Relaxed structures: Fm-3m Au(110) on P63/mmc MnSb(10-10)

2 cells of Au(110) on 1 of MnSb(10-10), with [001] along [1-210]; the film is strained by +0.3% and −0.9% in the plane and +0.5% along its normal. The learned potential PET-MAD placed the film on the substrate, for up to three pairs of terminations. DFT then relaxed up to 6 Å on each side of the interface, with the rest of the substrate held and the rest of the film rigid, and the same atoms of each slab alone.

The interface (Au16Mn8Sb8), relaxed in r2SCAN+rVV10:
32
Lattice="4.1246 0 0 0 5.7632 0 0 0 38.4" pbc="T T F"
Sb 0 1.441 6.838
Mn 2.062 0 8.029
Mn 2.062 2.882 8.029
Sb 0 4.322 9.219
Sb 2.062 1.441 10.41
Mn 0 0 11.601
Mn 0 2.882 11.601
Sb 2.062 4.322 12.791
Sb 0 1.441 13.982
Mn 2.063 0.008 15.172
Mn 2.063 2.887 15.167
Sb 0.002 4.332 16.375
Sb 2.068 1.457 17.545
Mn 0.006 0.076 18.744
Mn 0.006 2.842 18.75
Sb 2.069 4.345 19.635
Au 0.007 1.46 21.074
Au 0.008 4.342 21.459
Au 2.071 0.054 22.723
Au 2.071 2.868 22.722
Au 0.009 1.463 24.124
Au 0.01 4.345 24.289
Au 2.072 0.049 25.657
Au 2.072 2.878 25.657
Au 0.01 1.463 27.128
Au 0.01 4.345 27.128
Au 2.07 0.023 28.549
Au 2.07 2.904 28.549
Au 0.01 1.461 30.136
Au 0.01 4.343 30.136
Au 2.075 0.019 31.402
Au 2.075 2.901 31.402

The strained slab of Fm-3m Au(110) alone (Au16), relaxed in r2SCAN+rVV10:
16
Lattice="4.1246 0 0 0 5.7632 0 0 0 24" pbc="T T F"
Au 0.001 1.419 6.98
Au 0.001 4.301 6.98
Au 2.062 2.86 8.248
Au 2.062 5.742 8.247
Au 4.121 1.417 9.832
Au 4.121 4.299 9.832
Au 2.058 2.858 11.249
Au 2.058 5.74 11.249
Au 4.12 1.417 12.747
Au 4.12 4.298 12.747
Au 2.055 2.858 14.167
Au 2.055 5.74 14.167
Au 4.12 1.415 15.754
Au 4.12 4.296 15.754
Au 2.06 2.854 17.02
Au 2.06 5.736 17.02
